Relaxed structures: F-43m ZnSe(110) on Fdd2 Sr3P4(110)

6 cells of ZnSe(110) on 2 of Sr3P4(110), with [001] along [1-10]; the film is strained by −0.5% and −2.5% in the plane and +1.0% along its normal. The learned potential PET-MAD placed the film on the substrate, for up to three pairs of terminations. DFT then relaxed up to 6 Å on each side of the interface, with the rest of the substrate held and the rest of the film rigid, and the same atoms of each slab alone.

The interface (64 P, 60 Se, 48 Sr and 60 Zn atoms), relaxed in r2SCAN+rVV10:
232
Lattice="0 11.2349 0 -11.6741 0 0 0 0 56" pbc="T T F"
P -10.456 2.711 7.006
P -4.619 2.711 7.006
Sr -11.626 0.093 7.784
Sr -5.789 0.093 7.784
Sr -10.251 5.525 7.819
Sr -4.414 5.525 7.819
P -10.193 8.572 8.557
P -4.356 8.572 8.557
P -8.842 10.353 8.591
P -3.005 10.353 8.591
P -6 3.039 8.677
P -0.162 3.039 8.677
Sr -8.827 2.288 9.507
Sr -2.99 2.288 9.507
Sr -7.313 8.088 9.765
Sr -1.476 8.088 9.765
P -8.745 5.511 10.37
P -2.908 5.511 10.37
P -10.227 7.202 10.411
P -4.39 7.202 10.411
P -5.862 1.627 10.515
P -0.025 1.627 10.515
Sr -11.662 4.585 11.404
Sr -5.825 4.585 11.404
Sr -10.193 10.211 11.418
Sr -4.356 10.211 11.418
P -10.243 1.933 12.191
P -4.406 1.933 12.191
P -7.352 9.467 12.472
P -1.515 9.467 12.472
Sr -7.288 1.211 13.185
Sr -1.451 1.211 13.185
Sr -8.748 6.787 13.235
Sr -2.911 6.787 13.235
P -7.306 4.193 14.189
P -1.469 4.193 14.189
P -5.892 5.913 14.169
P -0.055 5.913 14.169
P -8.765 9.78 14.164
P -2.928 9.78 14.164
Sr -10.237 3.446 15.065
Sr -4.4 3.446 15.065
Sr -5.859 9.064 15.065
Sr -0.022 9.064 15.065
P -7.306 2.7 15.942
P -1.469 2.7 15.942
P -5.892 0.98 15.962
P -0.055 0.98 15.962
P -8.765 8.348 15.967
P -2.928 8.348 15.967
Sr -8.748 0.106 16.895
Sr -2.911 0.106 16.895
Sr -7.288 5.682 16.946
Sr -1.451 5.682 16.946
P -7.352 8.661 17.659
P -1.515 8.661 17.659
P -10.27 4.935 17.983
P -4.433 4.935 17.983
Sr -11.666 2.255 18.747
Sr -5.829 2.255 18.747
Sr -10.207 7.914 18.697
Sr -4.37 7.914 18.697
P -8.811 1.381 19.68
P -2.974 1.381 19.68
P -5.847 5.248 19.675
P -0.009 5.248 19.675
P -10.224 10.896 19.7
P -4.387 10.896 19.7
Sr -8.777 4.532 20.577
Sr -2.94 4.532 20.577
Sr -7.318 10.149 20.577
Sr -1.481 10.149 20.577
P -5.847 3.816 21.479
P -0.009 3.816 21.479
P -8.811 7.682 21.473
P -2.974 7.682 21.473
P -10.224 9.403 21.454
P -4.387 9.403 21.454
Sr -11.666 6.809 22.407
Sr -5.829 6.809 22.407
Sr -10.207 1.15 22.457
Sr -4.37 1.15 22.457
P -4.419 4.128 23.143
P -10.257 4.143 23.157
P -7.386 0.414 23.443
P -1.468 0.4 23.501
Sr -7.299 3.386 24.188
Sr -1.421 3.364 24.222
Sr -2.875 8.982 24.235
Sr -8.739 8.962 24.282
P -8.796 0.658 25.2
P -2.943 0.742 25.163
P -7.299 6.397 25.243
P -1.462 6.362 25.227
P -11.673 8.068 25.306
P -5.796 8.073 25.251
Sr -4.38 5.496 25.858
Sr -5.852 0.08 25.99
Sr -10.217 5.531 25.959
Sr -0.06 0.048 26.212
P -5.911 3.204 26.886
P -3.101 10.529 26.887
P -0.071 3.183 26.961
P -1.437 4.938 27.031
P -7.225 4.985 27.049
P -8.817 10.532 27.055
Sr -8.696 2.331 27.804
Sr -1.593 7.973 27.878
Sr -2.969 2.337 27.983
Sr -7.051 8.042 27.984
P -7.199 11.098 28.509
P -1.799 10.906 28.648
Se -5.029 8.532 30.425
Zn -2.995 9.963 30.44
Se -8.96 8.297 30.548
Zn -7.146 9.998 30.545
Se -5 2.825 30.559
Se -1.179 2.883 30.628
Se -8.965 2.934 30.743
Se -1.201 8.236 30.841
Zn -10.92 9.515 31.083
Zn -6.923 4.053 31.172
Zn -10.955 4.1 31.264
Zn -3.113 4.014 31.37
Zn -5.029 7.369 32.527
Se -6.979 0.036 32.647
Se -3.107 0.004 32.614
Zn -5.02 1.477 32.622
Zn -1.221 1.491 32.649
Se -10.891 0.08 32.676
Zn -8.898 1.474 32.714
Zn -8.89 7.187 32.681
Se -6.914 5.789 32.77
Se -10.849 5.752 32.916
Se -3.18 5.777 32.897
Zn -1.173 7.093 32.912
Se -5.06 2.831 34.701
Se -8.904 2.868 34.733
Se -1.165 2.852 34.715
Se -8.924 8.526 34.732
Se -5.047 8.521 34.712
Zn -10.864 9.977 34.738
Zn -6.976 9.98 34.723
Zn -3.127 9.994 34.709
Zn -10.872 4.259 34.829
Zn -6.96 4.34 34.758
Zn -3.132 4.278 34.819
Se -1.159 8.571 34.813
Se -10.88 0.091 36.762
Se -6.988 0.091 36.762
Se -3.097 0.091 36.762
Zn -8.934 1.529 36.761
Zn -5.043 1.529 36.761
Zn -1.151 1.529 36.761
Se -10.88 5.708 36.762
Se -6.988 5.708 36.762
Se -3.097 5.708 36.762
Zn -8.934 7.146 36.761
Zn -5.043 7.146 36.761
Zn -1.151 7.146 36.761
Se -8.934 2.9 38.777
Se -5.043 2.9 38.777
Se -1.151 2.9 38.777
Zn -10.88 4.337 38.776
Zn -6.989 4.337 38.776
Zn -3.097 4.337 38.776
Se -8.934 8.517 38.777
Se -5.043 8.517 38.777
Se -1.151 8.517 38.777
Zn -10.88 9.955 38.776
Zn -6.989 9.955 38.776
Zn -3.097 9.955 38.776
Se -10.88 0.091 40.792
Se -6.988 0.091 40.792
Se -3.097 0.091 40.792
Zn -8.934 1.529 40.791
Zn -5.043 1.529 40.791
Zn -1.151 1.529 40.791
Se -10.88 5.708 40.792
Se -6.988 5.708 40.792
Se -3.097 5.708 40.792
Zn -8.934 7.146 40.791
Zn -5.043 7.146 40.791
Zn -1.151 7.146 40.791
Se -8.934 2.9 42.807
Se -5.043 2.9 42.807
Se -1.151 2.9 42.807
Zn -10.88 4.337 42.807
Zn -6.989 4.337 42.807
Zn -3.097 4.337 42.807
Se -8.934 8.517 42.807
Se -5.043 8.517 42.807
Se -1.151 8.517 42.807
Zn -10.88 9.955 42.807
Zn -6.989 9.955 42.807
Zn -3.097 9.955 42.807
Se -10.88 0.07 44.841
Se -6.988 0.07 44.841
Se -3.097 0.07 44.841
Zn -8.933 1.516 44.79
Zn -5.042 1.516 44.79
Zn -1.15 1.516 44.79
Se -10.88 5.688 44.841
Se -6.988 5.688 44.841
Se -3.097 5.688 44.841
Zn -8.933 7.133 44.79
Zn -5.042 7.133 44.79
Zn -1.15 7.133 44.79
Se -8.935 2.906 46.799
Se -5.044 2.906 46.799
Se -1.153 2.906 46.799
Se -8.935 8.524 46.799
Se -5.044 8.524 46.799
Se -1.153 8.524 46.799
Zn -10.88 4.356 46.923
Zn -6.989 4.356 46.923
Zn -3.097 4.356 46.923
Zn -10.88 9.974 46.923
Zn -6.989 9.974 46.923
Zn -3.097 9.974 46.923
Zn -8.94 1.116 48.361
Zn -5.049 1.116 48.361
Zn -1.157 1.116 48.361
Zn -8.94 6.734 48.361
Zn -5.049 6.734 48.361
Zn -1.157 6.734 48.361
Se -10.884 5.579 49.019
Se -6.993 5.579 49.019
Se -3.102 5.579 49.019
Se -10.884 11.197 49.019
Se -6.993 11.197 49.019
Se -3.102 11.197 49.019

The strained slab of F-43m ZnSe(110) alone (60 Se and 60 Zn atoms), relaxed in r2SCAN+rVV10:
120
Lattice="0 11.2349 0 -11.6741 0 0 0 0 32" pbc="T T F"
Se -8.94 2.773 6.765
Se -5.049 2.773 6.765
Se -1.157 2.773 6.765
Se -8.94 8.391 6.765
Se -5.049 8.391 6.765
Se -1.157 8.391 6.765
Zn -10.887 3.932 7.42
Zn -6.996 3.932 7.42
Zn -3.105 3.932 7.42
Zn -10.887 9.549 7.42
Zn -6.996 9.549 7.42
Zn -3.105 9.549 7.42
Zn -8.937 1.553 8.862
Zn -5.045 1.553 8.862
Zn -1.154 1.553 8.862
Zn -8.937 7.17 8.862
Zn -5.045 7.17 8.862
Zn -1.154 7.17 8.862
Se -10.884 0.103 8.985
Se -6.992 0.103 8.985
Se -3.101 0.103 8.985
Se -10.884 5.72 8.985
Se -6.992 5.72 8.985
Se -3.101 5.72 8.985
Se -8.937 2.884 10.944
Se -5.046 2.884 10.944
Se -1.155 2.884 10.944
Se -8.937 8.502 10.944
Se -5.046 8.502 10.944
Se -1.155 8.502 10.944
Zn -10.882 4.33 10.993
Zn -6.991 4.33 10.993
Zn -3.099 4.33 10.993
Zn -10.882 9.947 10.993
Zn -6.991 9.947 10.993
Zn -3.099 9.947 10.993
Se -10.883 0.097 12.978
Se -6.992 0.097 12.978
Se -3.101 0.097 12.978
Zn -8.938 1.535 12.977
Zn -5.047 1.535 12.977
Zn -1.155 1.535 12.977
Se -10.883 5.714 12.978
Se -6.992 5.714 12.978
Se -3.101 5.714 12.978
Zn -8.938 7.152 12.977
Zn -5.047 7.152 12.977
Zn -1.155 7.152 12.977
Se -8.938 2.906 14.993
Se -5.046 2.906 14.993
Se -1.155 2.906 14.993
Zn -10.884 4.343 14.993
Zn -6.992 4.343 14.993
Zn -3.101 4.343 14.993
Se -8.938 8.523 14.993
Se -5.046 8.523 14.993
Se -1.155 8.523 14.993
Zn -10.884 9.961 14.993
Zn -6.992 9.961 14.993
Zn -3.101 9.961 14.993
Se -10.883 0.097 17.008
Se -6.992 0.097 17.008
Se -3.101 0.097 17.008
Zn -8.938 1.535 17.008
Zn -5.047 1.535 17.008
Zn -1.155 1.535 17.008
Se -10.883 5.714 17.008
Se -6.992 5.714 17.008
Se -3.101 5.714 17.008
Zn -8.938 7.152 17.008
Zn -5.047 7.152 17.008
Zn -1.155 7.152 17.008
Se -8.938 2.906 19.023
Se -5.046 2.906 19.023
Se -1.155 2.906 19.023
Zn -10.884 4.343 19.023
Zn -6.992 4.343 19.023
Zn -3.101 4.343 19.023
Se -8.938 8.523 19.023
Se -5.046 8.523 19.023
Se -1.155 8.523 19.023
Zn -10.884 9.961 19.023
Zn -6.992 9.961 19.023
Zn -3.101 9.961 19.023
Zn -8.937 1.522 21.006
Zn -5.046 1.522 21.006
Zn -1.154 1.522 21.006
Zn -8.937 7.139 21.006
Zn -5.046 7.139 21.006
Zn -1.154 7.139 21.006
Se -10.883 0.076 21.057
Se -6.992 0.076 21.057
Se -3.101 0.076 21.057
Se -10.883 5.694 21.057
Se -6.992 5.694 21.057
Se -3.101 5.694 21.057
Se -8.939 2.912 23.015
Se -5.048 2.912 23.015
Se -1.157 2.912 23.015
Se -8.939 8.53 23.015
Se -5.048 8.53 23.015
Se -1.157 8.53 23.015
Zn -10.884 4.362 23.139
Zn -6.993 4.362 23.139
Zn -3.101 4.362 23.139
Zn -10.884 9.98 23.139
Zn -6.993 9.98 23.139
Zn -3.101 9.98 23.139
Zn -8.944 1.122 24.578
Zn -5.052 1.122 24.578
Zn -1.161 1.122 24.578
Zn -8.944 6.74 24.578
Zn -5.052 6.74 24.578
Zn -1.161 6.74 24.578
Se -10.888 5.585 25.235
Se -6.997 5.585 25.235
Se -3.106 5.585 25.235
Se -10.888 11.203 25.235
Se -6.997 11.203 25.235
Se -3.106 11.203 25.235
